Relaxed structures: amorphous C53H47 at 1.993 g/cm³

A learned potential made each cell by melting and quenching, and DFT then relaxed it at 0 K.

A cell of the glass, at a fixed density (C79H70), relaxed in r2SCAN+rVV10:
149
Lattice="9.4704 0 0 0 9.4704 0 0 0 9.4704" pbc="T T T"
C 9.204 1.196 0.032
C 5.253 0.561 0.237
H 8.73 4.156 0.221
C 1.371 4.64 0.304
C 0.899 0.311 0.394
C 3.954 1.334 0.355
C 2.083 3.448 0.383
H 9.078 6.503 0.481
H 1.668 7.212 0.548
H 1.713 0.986 0.585
C 8.075 3.39 0.593
H 7.053 5.746 0.55
H 7.196 1.201 0.956
C 8.917 2.231 1.09
H 4.467 6.546 1.106
C 6.178 1.378 1.183
H 5.879 4.215 1.193
C 4.192 5.495 1.155
C 6.966 8.246 1.151
H 7.628 9.1 1.233
H 5.977 2.431 1.274
C 5.514 8.885 1.287
H 0.4 2.605 1.398
C 9.19 5.999 1.417
H 4.723 8.155 1.389
H 7.567 3.834 1.451
C 0.735 5.079 1.503
C 3.64 1.869 1.594
C 2.583 2.861 1.639
H 0.178 8.121 1.605
H 3.224 5.462 1.657
C 0.681 9.074 1.71
C 5.242 4.704 1.914
H 8.494 1.816 2.005
H 2.652 8.237 1.955
H 0.03 0.215 2.337
H 2.457 0.44 2.302
C 5.718 0.515 2.349
C 7.406 7.393 2.339
C 8.284 6.324 2.424
C 1.985 8.957 2.439
H 4.797 3.936 2.539
H 5.894 5.33 2.516
H 7.794 0.296 2.745
C 0.88 4.25 2.679
C 4.45 1.316 2.8
C 1.828 3.193 2.762
H 4.255 7.266 2.77
H 1.843 6.656 3.151
C 6.885 0.077 3.303
H 3.808 0.711 3.43
H 0.873 1.487 3.392
H 4.753 2.151 3.44
H 6.494 2.742 3.413
C 7.032 8.036 3.64
H 2.809 5.055 3.697
C 8.437 5.524 3.717
C 1.601 2.175 3.843
C 0.081 4.514 3.77
H 7.516 4.926 3.844
C 4.419 7.581 3.79
H 4.261 8.651 3.835
H 4.485 5.186 3.933
H 6.023 6.239 3.923
C 1.781 8.635 3.893
H 2.484 1.588 4.045
C 1.993 7.169 4.105
H 8.071 2.691 4.154
C 5.817 7.256 4.243
H 0.781 8.944 4.171
C 7.032 2.383 4.289
C 3.549 5.368 4.426
C 6.984 0.882 4.507
C 3.374 6.866 4.644
H 2.45 9.195 4.555
H 5.879 4.63 4.675
C 8.157 7.766 4.68
H 1.293 6.74 4.799
H 9.044 1.141 4.894
C 8.587 6.461 4.861
C 0.406 3.938 5.036
H 6.086 0.64 5.074
C 1.078 2.708 5.125
H 3.265 3.461 5.203
C 8.198 0.653 5.394
C 6.391 2.876 5.548
H 4.08 0.992 5.574
C 5.754 4.033 5.565
C 3.431 4.457 5.603
C 8.612 8.717 5.59
C 5.851 7.23 5.745
H 4.767 8.959 5.879
C 9.269 6.05 6.014
H 5.878 6.213 6.078
C 3.428 7.357 6.112
H 6.774 7.641 6.078
C 0.228 4.703 6.194
H 2.572 4.726 6.204
H 2.618 8.064 6.265
C 1.386 2.148 6.363
C 4.766 8.011 6.404
H 3.849 2.44 6.467
C 4.672 4.423 6.471
C 4.118 1.405 6.593
C 6.504 1.895 6.632
C 0.036 8.367 6.621
C 7.923 1.435 6.691
H 8.59 2.291 6.756
H 3.231 6.54 6.807
C 1.717 0.807 6.874
H 4.793 5.394 6.923
C 0.267 6.996 6.934
C 5.481 1.251 7.207
H 7.438 6.427 7.154
H 4.588 3.719 7.291
H 7.188 8.612 7.279
C 0.853 4.278 7.39
C 0.901 9.267 7.355
C 3.076 0.801 7.498
H 8.107 0.805 7.537
C 1.462 3.015 7.492
H 6.634 4.932 7.493
H 3.301 9.249 7.75
C 7.29 5.681 7.904
C 5.135 8.288 7.85
H 7.624 3.387 7.993
H 8.242 5.208 8.092
C 0.962 6.545 8.11
C 6.575 8.534 8.156
C 5.609 0.207 8.285
C 1.046 5.19 8.455
H 9.441 1.735 8.592
H 3.373 5.398 8.597
H 4.553 7.752 8.598
C 3.124 1.631 8.714
C 2.24 2.693 8.672
H 5.087 5.118 8.748
C 1.192 8.827 8.738
H 7.026 2.004 8.819
C 7.172 3.057 8.915
H 6.184 3.503 8.963
C 1.381 7.527 9.026
C 6.802 6.329 9.146
H 8.339 7.843 9.064
H 4.04 3.885 9.234
C 4.142 4.961 9.227
H 5.736 6.442 9.16
C 7.265 7.744 9.25
H 8.342 0.572 9.263

A cell of the glass, at a fixed density (C79H70), relaxed in r2SCAN+rVV10:
149
Lattice="9.4704 0 0 0 9.4704 0 0 0 9.4704" pbc="T T T"
H 7.729 7.719 0.02
H 2.803 1.794 0.449
C 2.434 7.296 0.38
C 0.305 9.444 0.399
H 4.634 0.952 0.49
H 4.955 4.988 0.608
C 7.084 5.273 0.569
C 5.891 4.448 0.688
C 2.653 8.744 0.675
H 8.8 0.122 0.845
H 6.312 9.44 0.816
H 3.977 3.535 0.857
H 5.808 7.503 0.876
H 7.637 2.053 1.005
H 9.102 2.996 0.967
C 1.75 4.778 1.015
C 0.431 5.274 1.106
H 2.353 6.758 1.327
C 4.283 0.863 1.509
C 3.049 1.796 1.513
C 1.389 9.369 1.459
C 8.344 2.593 1.627
H 5.903 3.973 1.668
C 7.262 6.237 1.655
C 3.776 8.975 1.678
C 3.477 3.215 1.758
H 4.113 6.424 1.77
C 6.134 7.16 1.849
C 6.51 0.189 1.859
H 7.508 0.559 1.918
H 7.821 3.446 2.042
C 2.277 3.992 1.976
C 1.798 1.262 2.082
H 9.333 8.026 2.146
H 5.811 2.226 2.161
C 5.486 1.201 2.333
C 9.331 5.371 2.381
C 4.981 6.366 2.42
H 8.969 0.725 2.522
H 5.225 5.322 2.532
C 0.83 8.382 2.485
H 4.181 3.333 2.576
C 8.16 6.163 2.64
H 1.439 7.5 2.61
C 6.396 8.412 2.684
C 8.979 1.772 2.773
C 0.958 2.124 2.758
C 1.298 3.51 2.868
C 3.377 8.684 3.026
C 0.376 4.502 3.336
H 5.5 8.556 3.265
H 2.754 0.081 3.383
H 5.313 1.078 3.405
H 6.624 4.094 3.452
H 0.724 8.831 3.47
H 8.332 8.959 3.455
C 7.499 8.334 3.716
H 7.165 1.52 3.811
H 2.627 2.694 3.819
C 4.634 6.792 3.751
H 2.814 5.109 3.914
C 7.934 6.907 3.934
C 3.476 7.636 3.868
C 8.13 1.983 4.004
H 7.952 3.032 4.005
H 4.311 2.433 4.139
H 5.213 4.472 4.441
C 6.223 4.083 4.463
H 1.692 6.837 4.454
H 8.883 6.882 4.471
C 3.341 2.57 4.594
C 0.078 4.399 4.7
H 7.122 8.729 4.665
H 1.094 1.901 4.846
H 6.18 3.063 4.824
C 5.412 6.636 4.843
C 3.09 5 4.952
C 6.901 6.401 4.959
C 2.545 7.321 4.964
H 1.972 9.336 5.018
H 3.09 1.668 5.126
H 0.913 3.96 5.218
C 8.532 1.599 5.408
C 7.063 4.953 5.384
H 4.341 0.219 5.47
H 5.28 1.722 5.462
C 3.352 3.772 5.456
C 8.48 4.543 5.531
H 8.252 0.559 5.578
H 9.283 8.596 5.554
C 1.983 8.488 5.699
C 0.532 1.735 5.769
C 3.159 6.208 5.809
H 7.196 6.995 5.838
H 6.019 0.261 5.988
C 5.087 0.806 6.002
H 0.858 0.76 6.079
H 7.895 2.183 6.074
C 4.66 6.468 6.112
C 0.578 8.204 6.219
H 0.375 7.14 6.328
H 2.652 8.764 6.513
H 4.703 7.373 6.731
C 1.105 2.614 6.838
C 3.779 3.562 6.767
C 6.523 4.907 6.802
C 8.666 4.171 6.861
H 1.448 5.574 6.858
H 6.455 8.516 6.903
C 5.231 5.348 6.96
C 2.371 6.09 7.102
H 0.443 8.662 7.195
C 3.585 2.222 7.261
H 7.725 0.861 7.351
C 4.658 1.2 7.443
C 2.28 1.887 7.39
C 0.441 3.68 7.374
H 2.093 7.085 7.43
H 6.261 2.63 7.543
C 7.583 4.523 7.682
C 4.227 4.603 7.743
H 7.366 6.781 8.035
H 8.515 8.065 7.962
C 6.519 8.723 7.976
C 7.003 0.69 8.134
H 9.339 1.04 8.068
C 5.926 1.747 8.09
C 4.198 0.006 8.244
C 1.945 0.823 8.29
C 3.089 5.433 8.301
C 7.58 7.766 8.416
H 4.689 4.036 8.528
C 0.788 4.451 8.491
H 5.495 6.461 8.524
C 5.124 8.506 8.496
C 4.735 7.175 8.833
C 2.886 9.461 8.818
C 0.603 1.008 8.865
H 2.567 3.498 9.023
C 7.932 4.961 9.029
H 7.548 0.774 9.065
H 5.685 2.059 9.104
C 2.134 4.492 9.073
C 3.526 6.64 9.092
H 0.556 2.004 9.316
C 9.331 5.119 9.269
H 5.969 3.648 9.443
H 1.474 7.137 9.354
H 0.255 8.46 9.408

A cell of the glass, at a fixed density (C79H70), relaxed in r2SCAN+rVV10:
149
Lattice="9.4704 0 0 0 9.4704 0 0 0 9.4704" pbc="T T T"
C 4.723 6.759 0.122
C 3.251 7.151 0.105
C 1.162 0.92 0.153
C 5.638 1.94 0.16
C 9.434 2.882 0.26
C 2.958 8.648 0.286
H 7.583 6.293 0.367
H 0.021 7.599 0.48
C 4.123 9.464 0.553
H 5.343 2.857 0.673
C 7.393 7.309 0.667
H 0.936 5.608 0.784
H 8.608 9.072 0.836
H 6.193 1.39 0.898
H 3.798 4.5 0.861
H 8.104 4.856 0.926
C 8.663 8.005 1.017
H 6.833 0.017 1.443
C 0.96 2.929 1.386
C 1.501 1.513 1.486
C 2.815 7.582 1.502
H 1.645 3.75 1.565
C 5.093 6.789 1.62
H 2.563 1.495 1.716
C 8.987 3.125 1.686
C 0.87 5.958 1.795
C 6.461 7.392 1.821
C 8.364 4.499 1.92
C 4.726 9.124 1.869
H 8.891 7.839 2.047
H 4.947 5.802 2.066
C 6.215 8.883 2.099
H 3.982 2.301 2.173
H 6.251 4.745 2.222
C 1.724 6.965 2.243
C 4.109 7.803 2.302
H 0.885 9.1 2.251
C 8.214 2.131 2.447
H 4.373 0.45 2.529
C 0.754 0.672 2.514
C 9.248 5.527 2.513
H 4.607 3.847 2.644
C 8.763 0.943 2.742
C 7.081 4.228 2.692
H 6.945 6.932 2.674
C 6.936 2.732 2.77
C 4.488 2.825 2.988
C 5.813 2.164 3.251
H 8.573 8.441 3.33
H 1.237 0.787 3.488
C 6.646 9.187 3.537
C 1.535 7.376 3.577
C 8.146 9.389 3.611
H 0.607 2.448 3.679
C 8.924 6.183 3.715
H 2.475 9.171 3.724
H 3.798 2.846 3.826
C 3.938 7.812 3.825
H 0.398 4.142 3.936
C 5.872 0.926 4.076
C 7.143 4.615 4.216
H 3.423 5.066 4.214
C 2.555 8.204 4.234
H 4.881 0.573 4.298
H 5.118 5.185 4.297
C 0.421 7.017 4.262
H 3.183 1.016 4.399
C 0.766 3.232 4.385
C 6.3 8.024 4.419
H 1.832 3.327 4.501
C 7.75 5.968 4.453
H 7.787 3.847 4.637
H 1.779 5.147 4.667
C 4.93 7.797 4.767
H 5.401 3.545 4.93
C 5.797 4.548 4.853
C 8.618 0.117 5.016
H 0.138 0.55 5.032
H 6.289 1.21 5.049
C 2.768 5.259 5.06
C 6.985 7.001 5.086
H 2.863 6.292 5.324
H 0.289 7.294 5.293
C 3.143 1.278 5.447
H 8.607 2.348 5.352
H 7.948 0.767 5.547
H 8.647 8.652 5.542
H 2.266 1.894 5.573
H 4.035 1.863 5.65
C 0.044 2.867 5.646
C 2.24 8.474 5.702
H 1.206 8.793 5.759
H 3.196 3.363 5.857
H 5.873 4.927 5.858
H 0.857 5.409 6.028
H 4.429 6.176 6.03
H 0.663 2.129 6.155
C 3.058 4.358 6.233
C 4.863 7.147 6.161
H 8.264 4.482 6.263
H 2.283 7.564 6.295
C 3.056 0.083 6.357
C 6.31 7.004 6.522
H 4.059 9.201 6.509
C 9.102 3.904 6.64
H 4.026 4.604 6.648
H 7.328 1.729 6.742
H 6.811 3.497 6.791
H 4.29 7.651 6.933
C 0.681 4.901 6.977
H 5.392 0.339 7.103
H 9.267 1.256 7.081
C 6.88 8.291 7.126
H 5.182 3.361 7.295
C 6.399 0.054 7.362
H 1.689 1.272 7.408
C 2.032 4.311 7.381
C 6.982 5.991 7.424
H 8.733 3.395 7.524
C 8.194 7.946 7.528
H 3.941 2.267 7.55
H 1.883 3.256 7.64
C 8.331 6.533 7.576
C 2.525 0.642 7.707
C 7.277 1.222 7.715
C 6.185 3.52 7.672
H 4.484 5.827 7.798
C 0.148 6.041 7.788
C 9.144 8.867 7.917
C 8.794 0.871 7.981
C 3.616 1.493 8.221
C 6.299 4.953 8.303
C 1.138 6.959 8.263
C 0.887 8.353 8.326
C 6.64 2.361 8.569
C 2.488 4.948 8.693
C 4.891 5.487 8.742
C 2.33 6.423 8.739
H 3.99 3.485 8.934
C 1.894 9.287 8.896
C 0.077 1.522 9.114
H 9.321 3.757 9.099
H 5.254 7.565 9.081
H 7.455 2.773 9.162
C 3.838 4.508 9.235
H 6.946 4.804 9.174
C 4.416 1.145 9.271
H 6.933 7.81 9.301
H 1.736 4.541 9.372

A cell of the glass, at a fixed density (C79H70), relaxed in r2SCAN+rVV10:
149
Lattice="9.4704 0 0 0 9.4704 0 0 0 9.4704" pbc="T T T"
H 3.216 0.58 0.108
C 0.92 4.996 0.07
H 7.749 9.299 0.054
H 6.001 0.2 0.154
H 8.426 7.819 0.17
C 1.075 0.593 0.293
C 9.323 5.967 0.306
C 7.49 1.911 0.407
H 5.685 7.21 0.387
H 3.92 7.323 0.367
C 2.429 9.411 0.498
H 0.297 2.586 0.594
C 3.217 4.973 0.644
C 8.033 5.321 0.553
H 3.971 2.786 0.652
C 4.667 5.284 0.677
H 0.327 9.375 0.692
H 8.45 1.817 0.835
C 6.764 3.174 0.837
H 7.287 6.084 0.787
C 4.766 6.817 0.816
H 0.973 4.385 0.976
C 0.927 1.872 1.1
H 4.816 1.377 1.224
H 1.877 2.379 1.168
H 2.846 4.348 1.429
C 4.462 2.36 1.518
C 7.806 4.143 1.465
H 2.626 9.222 1.543
C 5.661 3.172 1.906
C 5.303 4.668 1.947
H 4.715 7.075 1.868
H 6.452 7.641 1.873
H 6.23 5.209 2.067
H 1.874 6.223 2.115
H 0.974 8.478 2.063
H 4.667 9.361 2.143
H 2.748 1.448 2.24
H 0.049 5.727 2.264
H 9.013 0.853 2.399
C 0.377 1.552 2.463
H 7.937 6.945 2.458
C 3.496 2.123 2.624
H 1.841 3.549 2.655
H 7.038 0.183 2.764
H 6.972 1.789 2.781
C 8.151 4.181 2.81
C 7.036 7.484 2.761
H 0.049 2.433 3.005
C 2.016 6.832 3.002
H 3.048 7.165 2.951
C 1.058 7.992 3.021
H 1.134 1.062 3.063
C 4.534 5.042 3.112
C 9.27 5.062 3.084
C 6.317 2.561 3.19
H 3.4 8.816 3.235
C 4.333 9.363 3.182
C 2.696 3.255 3.274
H 0.059 7.674 3.285
C 7.355 8.792 3.332
C 4.131 1.299 3.719
C 3.459 4.457 3.656
H 5.083 8.805 3.725
H 1.354 8.725 3.775
C 7.185 3.568 3.891
C 6.357 6.706 3.886
C 5.01 6.11 3.951
H 6.51 4.407 4.056
C 0.648 5.083 4.139
H 7.062 5.924 4.145
C 5.438 1.898 4.236
C 1.802 6.028 4.258
C 2.185 2.594 4.505
H 0.149 0.829 4.552
H 6.019 1.07 4.642
C 7.824 8.991 4.578
H 9.088 6.551 4.703
H 7.788 0.565 4.85
C 3.045 5.286 4.812
H 6.377 7.365 4.758
C 3.113 1.457 4.862
H 4.628 3.686 5.017
C 4.206 6.173 5.037
H 1.543 6.736 5.048
H 2.563 0.547 5.093
C 0.33 4.147 5.203
C 1.128 2.972 5.298
H 4.608 8.766 5.343
C 5.045 2.771 5.425
H 2.981 8.224 5.432
H 7.983 2.248 5.542
C 7.513 3.225 5.465
C 0.247 0.805 5.618
C 8.515 8.23 5.587
H 2.723 4.747 5.701
C 8.773 6.778 5.725
C 8.481 4.331 5.751
C 3.92 1.955 6.032
C 7.939 5.58 6.033
C 3.895 8.314 6.022
C 0.753 1.9 6.225
H 0.215 6.639 6.289
C 4.45 6.934 6.282
C 9.365 9.114 6.302
C 6.209 3.238 6.373
C 6.581 5.727 6.438
H 5.512 0.644 6.496
H 3.255 2.549 6.638
C 5.935 6.972 6.626
C 5.795 4.632 6.666
H 1.928 7.636 6.698
C 4.571 0.97 6.945
H 6.663 8.99 6.996
C 3.741 9.226 7.209
H 2.704 0.042 7.363
H 2.191 3.589 7.35
H 3.867 4.063 7.363
H 0.287 4.704 7.539
C 3.97 6.197 7.527
C 6.531 8.02 7.465
C 1.012 1.877 7.586
C 4.615 4.821 7.57
C 1.66 7.121 7.601
H 8.154 1.467 7.743
C 0.318 9.028 7.656
H 7.502 7.692 7.826
C 6.199 2.577 7.905
C 4.887 1.82 8.115
C 1.586 3.117 8.12
C 2.568 6.218 8.068
H 4.06 8.733 8.126
C 0.76 0.719 8.309
H 4.061 2.495 8.304
H 4.501 6.755 8.294
C 0.579 7.743 8.267
H 5.899 8.208 8.333
C 7.31 1.639 8.389
C 0.48 4.096 8.415
H 9.021 3.576 8.643
C 5.229 4.608 8.926
H 4.961 1.229 9.004
H 2.232 2.963 8.974
C 6.129 3.63 9.012
H 7.721 5.015 9.015
C 2.307 5.476 9.272
C 9.301 7.253 9.345
C 6.988 0.588 9.427
H 2.466 8.456 9.456

A cell of the glass, at a fixed density (C79H70), relaxed in r2SCAN+rVV10:
149
Lattice="9.4704 0 0 0 9.4704 0 0 0 9.4704" pbc="T T T"
C 6.622 1.377 0.046
C 8.704 7.293 0.023
H 2.495 0.879 0.074
C 0.711 7.445 0.081
H 6.234 2.354 0.209
C 4.234 3.221 0.16
H 0.09 0.601 0.281
H 0.145 2.369 0.428
C 8.095 6.145 0.369
H 3.4 8.363 0.506
C 8.964 4.988 0.577
C 6.6 6.218 0.697
C 8.102 3.769 0.763
C 1.28 8.447 0.789
C 6.836 8.589 0.768
C 6.262 0.372 0.901
C 5.843 4.934 1.118
C 0.485 0.14 1.171
C 8.989 2.69 1.246
H 2.853 4.96 1.212
C 2.677 8.359 1.318
H 2.633 2.659 1.356
C 3.601 3.131 1.472
H 0.034 5.109 1.522
H 8.439 1.839 1.622
H 2.166 6.329 1.646
C 6.484 7.447 1.643
H 1.074 0.879 1.683
C 6.945 3.993 1.725
H 3.264 0.883 1.775
H 9.095 9.349 1.787
H 6.49 3.025 1.943
H 0.173 3.062 2.028
C 3.402 4.48 2.01
C 4.24 6.687 2.113
C 2.81 7.07 2.088
C 5.111 7.681 2.135
C 5.697 0.583 2.249
H 4.178 2.528 2.16
C 4.694 5.269 2.178
H 8.839 6.55 2.202
C 3.211 9.397 2.277
H 5.304 1.582 2.356
H 7.206 7.385 2.454
C 4.664 9.023 2.615
H 1.999 1.95 2.667
H 7.799 0.336 2.774
H 1.505 4.066 2.759
C 7.514 4.645 2.901
H 0.436 7.723 2.907
H 8.582 4.655 3.033
C 9.357 6.812 3.104
H 2.39 7.243 3.076
C 2.439 4.473 3.165
C 6.842 0.438 3.286
H 9.38 1.225 3.342
H 0.617 6.036 3.324
H 1.369 9.037 3.301
C 2.305 0.074 3.525
H 2.196 5.481 3.471
H 7.257 2.514 3.626
C 5.274 5.051 3.621
C 1.966 1.551 3.675
C 6.726 5.387 3.668
H 4.714 8.946 3.7
H 5.24 3.961 3.781
H 0.242 2.839 3.872
H 6.715 8.994 3.865
C 0.514 1.802 4.031
H 4.041 2.05 3.957
C 6.835 1.646 4.107
C 8.463 7.015 4.236
H 3.766 6.419 4.282
C 3.071 2.297 4.404
C 2.765 3.772 4.447
C 7.288 6.4 4.496
H 3.323 7.955 4.626
C 4.443 5.698 4.738
H 8.771 9.06 4.667
C 2.856 8.919 4.791
H 8.043 3.29 4.871
H 1.802 3.762 4.899
H 0.181 1.535 5.014
H 0.3 4.215 4.951
H 0.602 8.014 5.109
C 8.982 8.072 5.104
H 3.6 0.081 5.253
C 6.261 1.779 5.308
H 3.17 1.95 5.437
C 3.607 4.602 5.404
H 5.505 9.23 5.413
H 2.098 8.74 5.547
C 7.544 3.737 5.708
C 6.559 6.727 5.683
H 4.355 3.933 5.8
H 1.22 6.268 5.812
C 5.224 6.452 5.784
C 0.324 4.312 6.035
H 1.038 0.413 6.108
C 5.754 0.605 6.052
C 6.373 3.021 6.062
H 1.658 2.582 6.161
C 8.369 4.527 6.398
C 1.297 5.403 6.483
C 8.485 7.997 6.477
H 6.615 0.246 6.634
C 2.799 5.038 6.621
C 0.836 3.016 6.715
C 7.379 7.254 6.73
C 0.271 0.597 6.838
C 4.683 0.905 7.028
C 4.488 6.855 6.955
C 9.405 1.926 7.133
C 5.589 3.195 7.193
H 2.844 4.191 7.317
H 8.108 4.99 7.332
C 8.964 9.05 7.326
C 3.41 6.16 7.364
H 3.035 8.964 7.397
C 4.607 2.17 7.529
H 5.915 8.345 7.522
H 1.285 3.36 7.632
H 9.252 6.323 7.637
H 7.07 7.105 7.744
C 4.038 9.235 7.745
C 8.257 2.177 7.82
C 0.694 5.786 7.796
C 4.929 8.015 7.784
H 2.158 1.245 7.887
H 7.932 3.183 7.875
H 6.461 5.05 7.868
C 5.793 4.249 8.134
C 8.126 9.375 8.411
C 7.597 1.176 8.538
C 3.766 2.402 8.66
H 3.934 0.081 8.776
C 2.477 1.681 8.821
C 2.925 6.248 8.754
H 5.013 7.734 8.83
C 1.435 6.316 8.954
C 0.674 4.989 9.066
H 1.698 2.362 9.151
H 1.356 4.157 9.197
H 3.289 5.301 9.164
H 7.654 3.526 9.296
H 6.086 6.539 9.26
H 3.454 7.004 9.294
C 7.828 8.404 9.326
C 5.273 4.183 9.397

A cell of the glass, at a fixed density (C79H70), relaxed in r2SCAN+rVV10:
149
Lattice="9.4704 0 0 0 9.4704 0 0 0 9.4704" pbc="T T T"
C 0.699 7.037 0.03
C 0.985 0.637 0.185
C 2.325 0.554 0.193
C 7.687 0.179 0.337
H 4.587 0.535 0.255
H 2.768 2.521 0.542
H 3.539 4.074 0.513
H 0.208 6.209 0.509
C 3.719 3.014 0.617
H 6.229 3.541 0.558
C 6.463 9.042 0.561
H 1.104 4.153 0.841
H 4.365 7.598 0.825
H 1.201 7.65 0.768
H 4.999 5.019 0.869
H 2.887 6.062 0.868
C 4.372 0.224 1.245
C 7.279 6.386 1.199
H 6.747 7.313 1.253
C 3.05 0.197 1.432
C 0.3 0.511 1.433
H 6.278 1.865 1.39
C 8.399 0.616 1.456
H 4.124 2.87 1.609
H 8.271 6.614 1.557
H 8.26 3.064 1.667
C 5.706 9.373 1.823
C 5.178 5.226 1.91
H 1.742 2.383 2.085
H 7.141 4.486 2.088
C 6.631 5.444 2.148
H 1.565 4.676 2.19
H 0.443 5.962 2.216
H 4.593 6.094 2.166
C 6.3 1.253 2.29
H 0.089 7.677 2.327
H 4.808 4.403 2.511
C 0.879 0.223 2.625
H 4.702 7.687 2.6
C 7.761 1.196 2.655
C 8.342 2.626 2.668
C 2.318 0.026 2.763
C 0.616 6.859 2.787
H 9.391 2.61 2.948
C 5.513 8.332 2.9
H 4.499 2.043 3.011
C 2.259 2.37 3.028
C 2.257 4.723 3.001
C 2.039 7.078 3.133
H 7.569 7.994 3.171
C 5.523 1.949 3.317
H 7.809 3.233 3.391
H 5.924 2.938 3.498
C 2.668 5.903 3.538
C 6.896 6.046 3.498
C 6.642 7.563 3.542
C 2.62 8.252 3.503
C 2.628 1.21 3.605
C 2.656 3.56 3.594
H 7.985 6.015 3.551
H 5.109 8.949 3.684
H 0.174 6.645 3.763
C 0.157 0.074 3.882
C 8.222 0.526 3.929
H 5.548 1.408 4.243
H 0.201 8.501 4.175
H 9.148 4.49 4.251
C 6.566 5.031 4.515
C 3.671 5.936 4.512
H 6.604 7.859 4.571
C 3.488 8.27 4.621
H 0.73 0.563 4.679
C 3.435 3.541 4.739
H 7.456 4.449 4.692
H 8.465 7.298 4.72
C 3.253 1.158 4.857
H 1.153 2.371 5.008
H 1.209 4.708 4.987
C 7.602 0.283 5.084
C 4.055 7.096 5.072
H 8.884 2.306 5.242
C 0.223 4.317 5.182
C 5.562 4.468 5.188
H 6.594 0.589 5.264
C 4.096 4.748 5.251
C 3.777 9.434 5.324
C 3.765 2.373 5.367
H 1.204 7.745 5.399
C 0.321 2.839 5.507
H 1.774 6.159 5.792
C 8.279 7.391 5.773
H 5.851 6.438 5.87
C 5.914 3.305 5.985
H 7.292 6.999 5.962
C 8.277 8.904 6.14
C 4.917 2.35 6.166
C 1.196 6.988 6.174
C 4.986 6.997 6.223
H 9.322 9.219 6.212
C 9.161 5.016 6.402
C 4.762 9.408 6.361
C 7.191 3.199 6.461
C 9.262 6.544 6.506
H 0.467 2.702 6.58
H 1.976 3.993 6.629
C 3.77 5.017 6.726
C 5.416 8.285 6.704
H 7.554 2.248 6.83
C 7.871 4.42 6.947
C 5.135 1.205 7.043
H 7.117 5.202 7.007
H 0.434 4.736 7.133
H 2.903 7.767 7.159
C 4.36 6.099 7.26
H 6.17 1.16 7.362
C 2.682 4.302 7.392
C 1.877 7.518 7.386
H 0.611 0.831 7.527
C 7.678 9.016 7.499
H 2.358 0.991 7.567
H 9.096 6.735 7.558
H 1.397 8.448 7.688
C 6.433 8.413 7.737
H 3.038 3.359 7.806
H 8.091 4.133 7.97
H 3.396 9.185 8.109
C 4.283 1.549 8.234
C 3.054 0.718 8.365
H 5.974 4.005 8.363
C 8.321 0.148 8.55
C 0.105 0.944 8.481
H 9.264 2.001 8.534
C 2.019 5.061 8.519
C 1.723 6.559 8.536
C 4.132 6.51 8.609
H 7.881 6.501 8.624
H 6.767 2.477 8.727
H 1.25 3.115 8.932
H 6.364 5.688 8.884
C 5.979 3.162 9.044
H 0.021 4.363 8.971
H 9.405 7.661 9.049
C 5.888 8.3 9.007
C 4.647 2.531 9.062
C 1.05 4.14 9.231
C 7.345 5.857 9.302
C 2.923 6.001 9.257
C 4.755 7.487 9.301
H 7.855 4.905 9.368
